Relaxed surfaces of CaReO4 (I41/a)

Miller indices refer to the conventional cell with roughly a = 5.3 Å, c = 11.4 Å. A slab's termination, or an adsorbate's site, needn't be the most stable one. Unless it was free, the lattice is the bulk crystal's, which may come from another functional.

A (001) slab (4 Ca, 16 O and 4 Re atoms), relaxed in r2SCAN:
24
Lattice="5.2533 0 0 0 5.2533 0 0 0 25.3065" pbc="T T F"
O 3.532 2.696 7.527
O 1.721 5.184 7.527
Re 2.627 3.94 8.388
Ca 0 1.313 8.492
O 1.305 3.038 9.22
O 3.948 4.842 9.22
O 1.309 0.462 10.37
O 3.944 2.165 10.37
Re 2.627 1.313 11.228
Ca 0 3.94 11.219
O 1.789 2.627 12.1
O 3.464 5.253 12.1
O 0.838 0 13.207
O 4.416 2.626 13.207
Re 0 1.313 14.08
Ca 2.627 3.94 14.086
O 3.935 0.461 14.937
O 1.318 2.166 14.937
O 3.933 3.037 16.086
O 1.32 4.843 16.086
Ca 2.627 1.313 16.814
Re 0 3.94 16.919
O 0.907 2.697 17.78
O 4.346 5.183 17.78

A (112) slab (8 Ca, 32 O and 8 Re atoms), relaxed in r2SCAN:
48
Lattice="6.7973 0 0 0 7.4293 0 0 0 27.0767" pbc="T T F"
O 2.507 4.124 7.868
O 5.366 6.369 8.068
O 4.535 2.233 8.157
O 1.968 1.329 8.303
Re 2.977 2.708 8.727
Ca 6.429 0.949 8.964
Re 6.152 5.034 9.037
Ca 3.127 6.316 9.023
O 0.052 3.393 9.298
O 0.785 6.09 9.468
O 4.508 4.627 9.751
O 4.443 0.536 10.221
O 2.768 2.889 10.461
O 0.487 0.705 11.169
O 2.64 6.229 11.383
Re 0.947 6.558 11.913
Re 4.382 0.943 11.96
Ca 0.981 2.834 12.045
O 0.096 4.997 11.985
O 5.303 2.468 12.067
Ca 4.398 4.672 12.088
O 5.035 6.902 12.744
O 2.897 1.364 12.829
O 2.502 4.171 13.454
O 0.935 6.982 13.659
O 0.539 2.36 14.282
O 5.199 4.252 14.368
O 4.931 1.256 15.045
Ca 5.837 6.481 15.026
Ca 2.455 0.89 15.067
O 3.341 6.155 15.127
Re 5.852 2.781 15.152
Re 2.489 4.594 15.199
O 0.796 4.924 15.729
O 2.949 3.018 15.943
O 0.667 0.834 16.65
O 5.79 3.186 16.892
O 5.727 6.525 17.363
O 2.652 5.062 17.645
O 3.386 0.329 17.815
Ca 3.804 2.774 18.149
Ca 0.31 4.835 18.091
Re 4.082 6.118 18.076
Re 0.458 1.014 18.384
O 1.467 2.393 18.808
O 5.697 1.489 18.955
O 4.869 4.783 19.045
O 0.929 7.028 19.244

A (118) slab (16 Ca, 64 O and 16 Re atoms), relaxed in r2SCAN with the first 48 atoms held:
96
Lattice="7.4293 0 0 3.7147 15.9117 0 0 0 29.0342" pbc="T T F"
O 4.983 0.583 12.218
Re 4.643 6.165 12.191
Ca 8.358 6.165 12.191
O 8.009 8.529 12.222
O 4.992 7.896 12.464
O 4.304 15.842 12.468
O 6.84 2.71 12.579
O 6.152 10.657 12.583
O 2.447 2.058 12.829
O 3.135 10.023 12.826
Re 6.501 12.387 12.856
Ca 10.215 12.387 12.856
Re 0.929 2.697 13.52
Ca 4.643 2.697 13.52
O 4.983 13.026 13.547
O 4.294 5.061 13.551
O 1.278 4.427 13.793
O 8.019 12.374 13.797
O 2.437 7.188 13.912
O 6.84 15.153 13.908
O 6.85 6.554 14.155
Re 2.786 8.918 14.185
Ca 6.501 8.918 14.185
O 9.876 14.501 14.158
Ca 4.643 15.14 14.849
Re 8.358 15.14 14.849
O 0.58 1.592 14.88
O 8.697 9.557 14.876
O 4.992 0.958 15.122
O 4.304 8.905 15.126
O 6.152 3.719 15.241
O 3.125 11.684 15.237
O 3.135 3.085 15.484
Ca 2.786 5.449 15.514
Re 6.501 5.449 15.514
O 6.161 11.032 15.487
O 4.983 6.088 16.205
Re 4.643 11.671 16.178
Ca 8.358 11.671 16.178
O 8.009 14.035 16.208
O 8.019 5.436 16.455
O 4.992 13.401 16.451
O 2.437 0.25 16.57
O 6.84 8.215 16.566
Re 2.786 1.981 16.843
Ca 6.501 1.981 16.843
O 2.447 7.563 16.816
O 10.564 15.528 16.813
O 7.115 7.573 7.454
O 6.271 4.998 8.687
O 3.051 4.48 8.879
Re 6.619 6.723 8.864
Ca 2.85 6.814 9.1
O 5.025 7.483 9.374
O 8.152 6.712 9.834
O 6.998 9.653 9.934
O 2.593 1.626 9.954
O 2.606 8.961 10.147
O 6.803 1.048 10.164
Re 2.807 3.356 10.219
Ca 6.52 3.386 10.322
Ca 4.865 9.411 10.805
O 1.244 3.93 10.894
Re 8.501 9.626 10.871
O 4.367 3.416 11.118
O 8.868 11.325 11.12
O 9.957 14.139 11.239
O 3.115 6.172 11.272
O 6.166 5.554 11.505
O 6.711 13.516 11.523
Re 10.219 15.856 11.509
Ca 6.505 15.889 11.665
Ca 4.639 8.169 17.369
O 1.263 2.592 17.529
Re 8.354 8.202 17.525
O 4.433 10.541 17.511
O 4.315 1.974 17.762
O 8.616 9.919 17.795
O 3.062 4.73 17.916
O 9.705 12.732 17.915
O 6.185 4.216 18.14
Re 10.072 14.432 18.163
Ca 6.279 14.647 18.229
Ca 8.338 4.76 18.712
Re 4.622 4.79 18.816
O 8.056 7.098 18.871
O 8.538 15.097 18.887
O 4.836 6.52 19.081
O 4.145 14.405 19.101
O 6.707 1.434 19.2
O 2.404 0.663 19.661
Ca 4.579 1.332 19.935
Re 0.81 1.423 20.17
O 4.378 3.666 20.155
O 1.159 3.148 20.347
O 0.314 0.573 21.58

A (114) slab (10 Ca, 40 O and 10 Re atoms), relaxed in r2SCAN with the first 28 atoms held:
60
Lattice="7.4293 0 0 3.7147 9.3594 0 0 0 28.4207" pbc="T T F"
O 4.294 1.186 11.874
O 8.697 5.873 11.868
O 6.85 2.79 12.029
O 6.161 7.462 12.035
O 1.278 0.647 12.286
O 4.304 5.319 12.292
Re 4.643 8.27 12.516
Ca 8.358 8.27 12.516
Ca 2.786 2.116 13.646
Re 6.501 2.116 13.646
O 6.152 0.38 13.875
O 6.84 5.067 13.869
O 4.983 2.925 14.127
O 4.294 7.597 14.133
O 2.447 4.513 14.294
O 6.85 9.201 14.288
O 8.707 7.058 14.546
O 8.019 2.371 14.551
Ca 4.643 5.322 14.775
Re 8.358 5.322 14.775
Re 6.501 8.527 15.905
Ca 10.215 8.527 15.905
O 3.125 2.119 16.128
O 6.152 6.791 16.134
O 8.009 4.648 16.392
O 4.983 9.336 16.386
O 3.135 6.252 16.547
O 6.161 1.565 16.553
O 7.191 8.405 7.546
Re 6.65 7.988 9.127
Ca 10.269 8.126 9.327
O 3.256 1.595 9.356
O 6.367 6.276 9.424
O 5.022 8.796 9.386
O 6.313 1.094 9.728
O 3.009 5.85 9.767
O 5.045 3.588 10.063
O 8.156 8.266 10.101
Ca 1.113 1.678 10.273
Re 4.751 1.866 10.263
Re 2.787 5.095 11.34
Ca 6.417 5.098 11.423
O 2.32 3.367 11.498
O 10.554 8.046 11.612
O 8.019 8.751 16.809
O 5.109 4.071 16.923
Ca 1.013 2.34 16.998
Re 4.642 2.343 17.081
Ca 6.316 5.76 18.148
Re 2.678 5.572 18.158
O 10.418 8.531 18.32
O 2.384 3.85 18.357
O 4.42 1.588 18.653
O 8.546 6.344 18.693
O 1.062 1.163 18.997
O 6.122 8.002 19.035
O 4.174 5.843 19.064
Ca 8.304 8.671 19.094
Re 4.494 8.81 19.294
O 3.953 8.393 20.875
